Relaxed crystal structures

Ni2Se (Cmcm), relaxed in r2SCAN+rVV10:
{"group": "Cmcm", "cell": {"a": 3.545, "b": 14.525, "c": 3.575}, "sites": [["Ni", "4c", 0, 0.0591, 0.25], ["Ni", "4c", 0, 0.4403, 0.25], ["Se", "4c", 0, 0.8396, 0.25]]}

TaSe (R-3m), relaxed in r2SCAN+rVV10:
{"group": "R-3m", "cell": {"a": 3.324, "c": 26.359}, "sites": [["Ta", "6c", 0, 0, 0.1257], ["Se", "6c", 0, 0, 0.3938]]}

TaSe5 (Cmcm), relaxed in r2SCAN+rVV10:
{"group": "Cmcm", "cell": {"a": 3.525, "b": 13.476, "c": 12.545}, "sites": [["Ta", "4c", 0, 0.2001, 0.25], ["Se", "4c", 0, 0.8427, 0.25], ["Se", "8f", 0, 0.2918, 0.063], ["Se", "8f", 0, 0.4215, 0.657]]}

NiSe (R-3m), relaxed in r2SCAN+rVV10:
{"group": "R-3m", "cell": {"a": 3.535, "c": 18.338}, "sites": [["Ni", "6c", 0, 0, 0.1307], ["Se", "6c", 0, 0, 0.4076]]}
